Relaxed structures: Cr(110) on YAlO3(010) (orthorhombic perovskite structure)

The metal film is strained to fit the substrate, and the learned potential PET-MAD placed it. DFT then relaxed the substrate's upper half and the film's two nearest planes, with the rest of the film rigid.

The interface (32 Al, 72 Cr, 96 O and 32 Y atoms), relaxed in r2SCAN+rVV10:
232
Lattice="5.1685 0 0 0 21.2419 0 0 0 33.5144" pbc="T T F"
O 2.611 0.68 5.5
O 2.611 5.991 5.5
O 2.611 11.301 5.5
O 2.611 16.612 5.5
Al 2.861 2.301 5.73
Al 2.861 7.611 5.73
Al 2.861 12.922 5.73
Al 2.861 18.232 5.73
O 4.263 3.211 5.828
O 4.263 8.521 5.828
O 4.263 13.832 5.828
O 4.263 19.142 5.828
O 2.119 2.796 7.29
O 2.119 8.107 7.29
O 2.119 13.417 7.29
O 2.119 18.728 7.29
Y 2.614 5.021 7.372
Y 2.614 10.331 7.372
Y 2.614 15.642 7.372
Y 2.614 20.952 7.372
O 0.429 0.174 7.537
O 0.429 5.485 7.537
O 0.429 10.795 7.537
O 0.429 16.106 7.537
Y 0.009 2.385 7.584
Y 0.009 7.695 7.584
Y 0.009 13.006 7.584
Y 0.009 18.316 7.584
O 3.587 1.106 8.958
O 4.065 3.738 9.005
O 3.587 6.417 8.958
O 4.065 9.049 9.005
O 3.587 11.727 8.958
O 4.065 14.359 9.005
O 3.587 17.038 8.958
O 4.065 19.67 9.005
Al 5.154 5.301 9.292
Al 5.154 10.612 9.292
Al 5.154 15.922 9.292
Al 5.154 21.233 9.292
Al 2.595 2.661 9.37
Al 2.595 7.971 9.37
Al 2.595 13.282 9.37
Al 2.595 18.592 9.37
O 1.494 4.165 9.636
O 1.494 9.476 9.636
O 1.494 14.786 9.636
O 1.494 20.097 9.636
O 1.072 1.573 9.689
O 1.072 6.883 9.689
O 1.072 12.194 9.689
O 1.072 17.504 9.689
Y 2.508 0.27 11.145
Y 2.508 5.581 11.145
Y 2.508 10.891 11.145
Y 2.508 16.202 11.145
O 3.026 2.537 11.182
Y 0.062 2.936 11.189
O 4.732 5.204 11.152
O 3.026 7.848 11.182
Y 0.062 8.246 11.189
O 4.732 10.515 11.152
O 3.026 13.158 11.182
Y 0.062 13.556 11.189
O 4.732 15.825 11.152
O 3.026 18.469 11.182
Y 0.062 18.867 11.189
O 4.732 21.136 11.152
O 1.067 1.557 12.687
O 1.517 4.212 12.687
O 1.067 6.868 12.687
O 1.517 9.523 12.687
O 1.067 12.178 12.687
O 1.517 14.833 12.687
O 1.067 17.489 12.687
O 1.517 20.144 12.687
Al 0 0 13.011
Al 2.584 2.655 13.011
Al 0 5.311 13.011
Al 2.584 7.966 13.011
Al 0 10.621 13.011
Al 2.584 13.276 13.011
Al 0 15.931 13.011
Al 2.584 18.587 13.011
O 3.653 1.096 13.335
O 4.095 3.75 13.325
O 3.654 6.407 13.313
O 4.106 9.073 13.327
O 3.652 11.73 13.331
O 4.099 14.384 13.339
O 3.659 17.03 13.337
O 4.103 19.685 13.335
O 0.45 0.117 14.846
Y 5.09 2.385 14.848
Y 2.637 5.032 14.826
O 0.441 5.392 14.832
Y 5.107 7.673 14.823
O 2.147 8.084 14.839
Y 2.652 10.343 14.834
O 0.455 10.776 14.839
Y 5.105 18.299 14.846
Y 2.652 20.962 14.84
O 2.125 2.767 14.87
Y 5.1 13.02 14.856
O 2.142 13.415 14.892
Y 2.659 15.659 14.86
O 0.456 16.032 14.867
O 2.147 18.695 14.868
O 3.67 6.423 16.224
O 3.638 1.076 16.339
O 4.07 3.755 16.318
O 4.123 9.091 16.313
O 3.65 11.717 16.324
O 3.674 17.029 16.323
O 4.122 19.696 16.341
O 4.118 14.387 16.384
Al 5.164 0.002 16.65
Al 5.102 5.296 16.643
Al 5.167 10.636 16.637
Al 2.571 2.678 16.725
Al 2.628 7.942 16.663
Al 5.157 15.918 16.701
Al 2.626 18.578 16.713
Al 2.614 13.298 16.76
O 1.04 6.847 16.989
O 1.522 9.547 16.985
O 1.025 1.555 17.069
O 1.46 4.231 17.108
O 1.05 12.189 17.105
O 1.066 17.475 17.08
O 1.516 20.151 17.061
O 1.51 14.854 17.16
O 3.106 7.77 18.412
Y 0.074 8.232 18.437
Y 2.506 0.343 18.52
O 3.032 2.467 18.507
O 4.508 5.179 18.468
O 4.683 10.538 18.509
Y 2.517 10.902 18.496
O 3.104 13.079 18.541
O 3.111 18.438 18.49
Y 0.068 18.862 18.524
O 4.708 21.114 18.524
Y 0.013 2.98 18.576
O 4.635 15.851 18.572
Y 2.303 5.715 18.667
Y 0.069 13.531 18.652
Y 2.444 16.309 18.678
O 1.454 9.545 19.931
O 0.824 6.873 19.977
Al 5.085 0.157 20.207
Al 4.846 5.554 20.162
Al 0.02 10.524 20.192
O 0.951 17.651 20.204
O 1.042 4.324 20.34
O 1.277 14.953 20.282
Al 5.08 16.132 20.268
O 0.438 1.808 20.4
O 1.554 20.591 20.361
O 0.833 12.114 20.556
Cr 2.518 4.354 21.839
Cr 1.599 9.07 21.907
Cr 0.706 13.728 21.921
Cr 2.424 18.262 21.93
Cr 3.246 20.698 21.922
Cr 4.194 1.805 21.998
Cr 0.846 6.781 22.044
Cr 2.411 11.481 22.021
Cr 4.986 18.162 21.972
Cr 1.655 1.892 22.05
Cr 3.413 6.646 22.118
Cr 3.353 13.758 22.146
Cr 5.104 4.172 22.154
Cr 4.148 9.077 22.174
Cr 1.659 15.938 22.176
Cr 0.714 20.511 22.242
Cr 4.945 11.449 22.3
Cr 4.08 15.994 22.405
Cr 2.461 0.68 24.144
Cr 5.019 0.658 24.148
Cr 3.334 3.057 24.133
Cr 0.765 3.048 24.152
Cr 1.632 5.438 24.153
Cr 4.212 5.425 24.157
Cr 2.466 7.815 24.187
Cr 5.07 7.82 24.189
Cr 0.734 10.179 24.197
Cr 3.28 10.175 24.202
Cr 1.579 12.53 24.201
Cr 4.158 12.539 24.219
Cr 0.721 17.211 24.214
Cr 3.279 17.226 24.236
Cr 1.595 19.53 24.18
Cr 4.14 19.527 24.153
Cr 2.408 14.84 24.255
Cr 5.048 14.851 24.255
Cr 1.591 1.881 26.281
Cr 4.175 1.881 26.281
Cr 2.452 4.242 26.281
Cr 5.036 4.242 26.281
Cr 0.729 6.602 26.281
Cr 3.314 6.602 26.281
Cr 1.591 8.962 26.281
Cr 4.175 8.962 26.281
Cr 2.452 11.322 26.281
Cr 5.036 11.322 26.281
Cr 0.729 13.683 26.281
Cr 3.314 13.682 26.281
Cr 1.591 16.043 26.281
Cr 4.175 16.043 26.281
Cr 2.452 18.403 26.281
Cr 5.036 18.403 26.281
Cr 0.729 20.763 26.281
Cr 3.314 20.763 26.281
Cr 2.452 0.701 28.363
Cr 5.036 0.701 28.363
Cr 0.729 3.062 28.363
Cr 3.314 3.062 28.363
Cr 1.591 5.422 28.363
Cr 4.175 5.422 28.363
Cr 2.452 7.782 28.363
Cr 5.036 7.782 28.363
Cr 0.729 10.142 28.363
Cr 3.314 10.142 28.363
Cr 1.591 12.502 28.363
Cr 4.175 12.502 28.363
Cr 2.452 14.863 28.363
Cr 5.036 14.863 28.363
Cr 0.729 17.223 28.363
Cr 3.314 17.223 28.363
Cr 1.591 19.583 28.363
Cr 4.175 19.583 28.363

The substrate's slab alone (32 Al, 96 O and 32 Y atoms), relaxed in r2SCAN+rVV10:
160
Lattice="5.1685 0 0 0 21.2419 0 0 0 33.5144" pbc="T T F"
O 2.611 0.68 5.5
O 2.611 5.991 5.5
O 2.611 11.301 5.5
O 2.611 16.612 5.5
Al 2.861 2.301 5.73
Al 2.861 7.611 5.73
Al 2.861 12.922 5.73
Al 2.861 18.232 5.73
O 4.263 3.211 5.828
O 4.263 8.521 5.828
O 4.263 13.832 5.828
O 4.263 19.142 5.828
O 2.119 2.796 7.29
O 2.119 8.107 7.29
O 2.119 13.417 7.29
O 2.119 18.728 7.29
Y 2.614 5.021 7.372
Y 2.614 10.331 7.372
Y 2.614 15.642 7.372
Y 2.614 20.952 7.372
O 0.429 0.174 7.537
O 0.429 5.485 7.537
O 0.429 10.795 7.537
O 0.429 16.106 7.537
Y 0.009 2.385 7.584
Y 0.009 7.695 7.584
Y 0.009 13.006 7.584
Y 0.009 18.316 7.584
O 3.587 1.106 8.958
O 4.065 3.738 9.005
O 3.587 6.417 8.958
O 4.065 9.049 9.005
O 3.587 11.727 8.958
O 4.065 14.359 9.005
O 3.587 17.038 8.958
O 4.065 19.67 9.005
Al 5.154 5.301 9.292
Al 5.154 10.612 9.292
Al 5.154 15.922 9.292
Al 5.154 21.233 9.292
Al 2.595 2.661 9.37
Al 2.595 7.971 9.37
Al 2.595 13.282 9.37
Al 2.595 18.592 9.37
O 1.494 4.165 9.636
O 1.494 9.476 9.636
O 1.494 14.786 9.636
O 1.494 20.097 9.636
O 1.072 1.573 9.689
O 1.072 6.883 9.689
O 1.072 12.194 9.689
O 1.072 17.504 9.689
Y 2.508 0.27 11.145
Y 2.508 5.581 11.145
Y 2.508 10.891 11.145
Y 2.508 16.202 11.145
O 3.026 2.537 11.182
Y 0.062 2.936 11.189
O 4.732 5.204 11.152
O 3.026 7.848 11.182
Y 0.062 8.246 11.189
O 4.732 10.515 11.152
O 3.026 13.158 11.182
Y 0.062 13.556 11.189
O 4.732 15.825 11.152
O 3.026 18.469 11.182
Y 0.062 18.867 11.189
O 4.732 21.136 11.152
O 1.067 1.557 12.687
O 1.517 4.212 12.687
O 1.067 6.868 12.687
O 1.517 9.523 12.687
O 1.067 12.178 12.687
O 1.517 14.833 12.687
O 1.067 17.489 12.687
O 1.517 20.144 12.687
Al 0 0 13.011
Al 2.584 2.655 13.011
Al 0 5.311 13.011
Al 2.584 7.966 13.011
Al 0 10.621 13.011
Al 2.584 13.276 13.011
Al 0 15.931 13.011
Al 2.584 18.587 13.011
O 3.655 1.101 13.332
O 4.101 3.756 13.341
O 3.654 6.412 13.331
O 4.101 9.067 13.342
O 3.656 11.721 13.332
O 4.102 14.376 13.341
O 3.655 17.031 13.332
O 4.102 19.687 13.34
O 0.443 0.122 14.841
Y 2.643 5.028 14.828
O 0.439 5.431 14.838
Y 2.649 10.344 14.833
O 0.445 10.735 14.838
Y 2.65 15.652 14.834
O 0.447 16.048 14.84
Y 2.647 20.959 14.831
Y 5.092 2.384 14.88
O 2.144 2.761 14.87
Y 5.092 7.695 14.875
O 2.147 8.075 14.87
Y 5.096 13.007 14.876
O 2.151 13.378 14.869
Y 5.095 18.316 14.879
O 2.149 18.689 14.869
O 3.652 1.081 16.331
O 3.647 6.394 16.331
O 3.663 11.701 16.334
O 3.663 17.011 16.332
O 4.069 3.804 16.378
O 4.08 9.108 16.394
O 4.085 14.417 16.386
O 4.079 19.732 16.377
Al 5.166 5.301 16.648
Al 0.017 10.615 16.648
Al 2.574 2.663 16.731
Al 2.567 7.974 16.728
Al 2.572 13.283 16.728
Al 0.018 15.925 16.653
Al 2.578 18.595 16.731
Al 0.007 21.234 16.654
O 1.47 4.225 17.013
O 1.481 9.533 17.022
O 1.489 14.847 17.014
O 1.483 20.16 17.012
O 1 1.551 17.076
O 0.998 6.856 17.059
O 1.009 12.164 17.059
O 1.009 17.479 17.07
Y 2.588 0.271 18.43
Y 2.569 5.574 18.426
Y 2.602 10.89 18.446
Y 2.606 16.203 18.441
O 3.023 2.483 18.485
O 3.006 7.783 18.487
O 3.011 13.097 18.482
O 3.025 18.412 18.482
Y 0.018 8.25 18.632
Y 0.026 13.557 18.638
Y 0.06 2.956 18.68
O 4.675 5.184 18.715
O 4.716 10.474 18.748
O 4.715 15.776 18.733
Y 0.056 18.877 18.671
O 4.689 21.096 18.719
O 1.607 4.656 20.139
O 1.713 10.111 20.222
O 1.701 15.397 20.203
O 1.639 20.628 20.159
Al 0.259 0.329 20.281
Al 0.262 5.649 20.27
Al 0.291 10.99 20.302
Al 0.282 16.275 20.294
O 0.026 1.948 20.536
O 0.093 7.277 20.507
O 0.012 12.608 20.518
O 0.004 17.889 20.53

The substrate's slab alone (32 Al, 96 O and 32 Y atoms), relaxed in r2SCAN+rVV10:
160
Lattice="5.1685 0 0 0 21.2419 0 0 0 33.5144" pbc="T T F"
O 2.611 0.68 5.5
O 2.611 5.991 5.5
O 2.611 11.301 5.5
O 2.611 16.612 5.5
Al 2.861 2.301 5.73
Al 2.861 7.611 5.73
Al 2.861 12.922 5.73
Al 2.861 18.232 5.73
O 4.263 3.211 5.828
O 4.263 8.521 5.828
O 4.263 13.832 5.828
O 4.263 19.142 5.828
O 2.119 2.796 7.29
O 2.119 8.107 7.29
O 2.119 13.417 7.29
O 2.119 18.728 7.29
Y 2.614 5.021 7.372
Y 2.614 10.331 7.372
Y 2.614 15.642 7.372
Y 2.614 20.952 7.372
O 0.429 0.174 7.537
O 0.429 5.485 7.537
O 0.429 10.795 7.537
O 0.429 16.106 7.537
Y 0.009 2.385 7.584
Y 0.009 7.695 7.584
Y 0.009 13.006 7.584
Y 0.009 18.316 7.584
O 3.587 1.106 8.958
O 4.065 3.738 9.005
O 3.587 6.417 8.958
O 4.065 9.049 9.005
O 3.587 11.727 8.958
O 4.065 14.359 9.005
O 3.587 17.038 8.958
O 4.065 19.67 9.005
Al 5.154 5.301 9.292
Al 5.154 10.612 9.292
Al 5.154 15.922 9.292
Al 5.154 21.233 9.292
Al 2.595 2.661 9.37
Al 2.595 7.971 9.37
Al 2.595 13.282 9.37
Al 2.595 18.592 9.37
O 1.494 4.165 9.636
O 1.494 9.476 9.636
O 1.494 14.786 9.636
O 1.494 20.097 9.636
O 1.072 1.573 9.689
O 1.072 6.883 9.689
O 1.072 12.194 9.689
O 1.072 17.504 9.689
Y 2.508 0.27 11.145
Y 2.508 5.581 11.145
Y 2.508 10.891 11.145
Y 2.508 16.202 11.145
O 3.026 2.537 11.182
Y 0.062 2.936 11.189
O 4.732 5.204 11.152
O 3.026 7.848 11.182
Y 0.062 8.246 11.189
O 4.732 10.515 11.152
O 3.026 13.158 11.182
Y 0.062 13.556 11.189
O 4.732 15.825 11.152
O 3.026 18.469 11.182
Y 0.062 18.867 11.189
O 4.732 21.136 11.152
O 1.067 1.557 12.687
O 1.517 4.212 12.687
O 1.067 6.868 12.687
O 1.517 9.523 12.687
O 1.067 12.178 12.687
O 1.517 14.833 12.687
O 1.067 17.489 12.687
O 1.517 20.144 12.687
Al 0 0 13.011
Al 2.584 2.655 13.011
Al 0 5.311 13.011
Al 2.584 7.966 13.011
Al 0 10.621 13.011
Al 2.584 13.276 13.011
Al 0 15.931 13.011
Al 2.584 18.587 13.011
O 3.651 1.098 13.334
O 4.101 3.753 13.334
O 3.651 6.409 13.334
O 4.101 9.064 13.334
O 3.651 11.719 13.334
O 4.101 14.374 13.334
O 3.651 17.029 13.334
O 4.101 19.685 13.334
O 0.442 0.116 14.837
Y 2.646 5.028 14.83
O 0.442 5.427 14.837
Y 2.646 10.339 14.83
O 0.442 10.737 14.837
Y 2.646 15.649 14.83
O 0.442 16.048 14.837
Y 2.646 20.96 14.83
Y 5.093 2.383 14.875
O 2.147 2.76 14.868
Y 5.093 7.694 14.875
O 2.147 8.07 14.868
Y 5.093 13.004 14.875
O 2.147 13.381 14.868
Y 5.093 18.315 14.875
O 2.147 18.691 14.868
O 3.656 1.08 16.329
O 3.656 6.39 16.329
O 3.656 11.701 16.329
O 3.656 17.011 16.329
O 4.078 3.798 16.382
O 4.078 9.108 16.382
O 4.078 14.419 16.382
O 4.078 19.729 16.382
Al 0.01 5.302 16.648
Al 0.01 10.612 16.648
Al 0.01 15.923 16.648
Al 0.01 21.233 16.648
Al 2.57 2.661 16.726
Al 2.57 7.972 16.726
Al 2.57 13.282 16.726
Al 2.57 18.593 16.726
O 1.48 4.224 17.013
O 1.48 9.535 17.013
O 1.48 14.845 17.013
O 1.48 20.156 17.013
O 1.003 1.546 17.061
O 1.003 6.856 17.061
O 1.003 12.167 17.061
O 1.003 17.477 17.061
Y 2.593 0.266 18.434
Y 2.593 5.576 18.434
Y 2.593 10.886 18.434
Y 2.593 16.197 18.434
O 3.014 2.477 18.48
O 3.014 7.787 18.48
O 3.014 13.098 18.48
O 3.014 18.408 18.48
Y 0.033 2.94 18.648
Y 0.033 8.251 18.648
Y 0.033 13.561 18.648
Y 0.033 18.872 18.648
O 4.702 5.165 18.727
O 4.702 10.476 18.727
O 4.702 15.786 18.727
O 4.702 21.097 18.727
O 1.675 4.742 20.184
O 1.675 10.053 20.184
O 1.675 15.363 20.184
O 1.675 20.674 20.184
Al 0.276 0.346 20.286
Al 0.276 5.657 20.286
Al 0.276 10.967 20.286
Al 0.276 16.278 20.286
O 0.031 1.967 20.517
O 0.031 7.277 20.517
O 0.031 12.588 20.517
O 0.031 17.898 20.517

The strained film alone (72 Cr atoms), relaxed in r2SCAN+rVV10:
72
Lattice="5.1685 0 0 0 21.2419 0 0 0 33.5144" pbc="T T F"
Cr 1.744 1.947 22.735
Cr 4.328 1.947 22.735
Cr 0.021 4.307 22.735
Cr 2.605 4.307 22.735
Cr 0.882 6.667 22.735
Cr 3.466 6.667 22.735
Cr 1.744 9.027 22.735
Cr 4.328 9.027 22.735
Cr 0.021 11.387 22.735
Cr 2.605 11.387 22.735
Cr 0.882 13.748 22.735
Cr 3.467 13.748 22.735
Cr 1.744 16.108 22.735
Cr 4.328 16.108 22.735
Cr 0.021 18.468 22.735
Cr 2.605 18.468 22.735
Cr 0.882 20.828 22.735
Cr 3.466 20.828 22.735
Cr 0.021 0.766 24.822
Cr 2.605 0.766 24.821
Cr 0.882 3.127 24.821
Cr 3.466 3.127 24.822
Cr 1.743 5.487 24.822
Cr 4.328 5.487 24.822
Cr 0.021 7.847 24.822
Cr 2.605 7.847 24.822
Cr 0.882 10.207 24.822
Cr 3.466 10.207 24.822
Cr 1.743 12.567 24.822
Cr 4.328 12.567 24.822
Cr 0.021 14.928 24.822
Cr 2.605 14.928 24.822
Cr 0.882 17.288 24.821
Cr 3.466 17.288 24.822
Cr 1.743 19.648 24.821
Cr 4.328 19.648 24.821
Cr 1.743 1.947 26.91
Cr 4.327 1.947 26.91
Cr 0.02 4.307 26.91
Cr 2.605 4.307 26.91
Cr 0.882 6.667 26.91
Cr 3.466 6.667 26.91
Cr 1.743 9.027 26.91
Cr 4.327 9.027 26.91
Cr 0.02 11.387 26.91
Cr 2.605 11.387 26.91
Cr 0.882 13.748 26.91
Cr 3.466 13.748 26.91
Cr 1.743 16.108 26.91
Cr 4.327 16.108 26.91
Cr 0.02 18.468 26.91
Cr 2.605 18.468 26.91
Cr 0.882 20.828 26.91
Cr 3.466 20.828 26.91
Cr 0.02 0.766 28.993
Cr 2.605 0.766 28.993
Cr 0.882 3.127 28.993
Cr 3.466 3.127 28.993
Cr 1.743 5.487 28.993
Cr 4.327 5.487 28.993
Cr 0.02 7.847 28.993
Cr 2.605 7.847 28.993
Cr 0.882 10.207 28.993
Cr 3.466 10.207 28.993
Cr 1.743 12.567 28.993
Cr 4.327 12.567 28.993
Cr 0.02 14.928 28.993
Cr 2.605 14.928 28.993
Cr 0.882 17.288 28.993
Cr 3.466 17.288 28.993
Cr 1.743 19.648 28.993
Cr 4.327 19.648 28.993
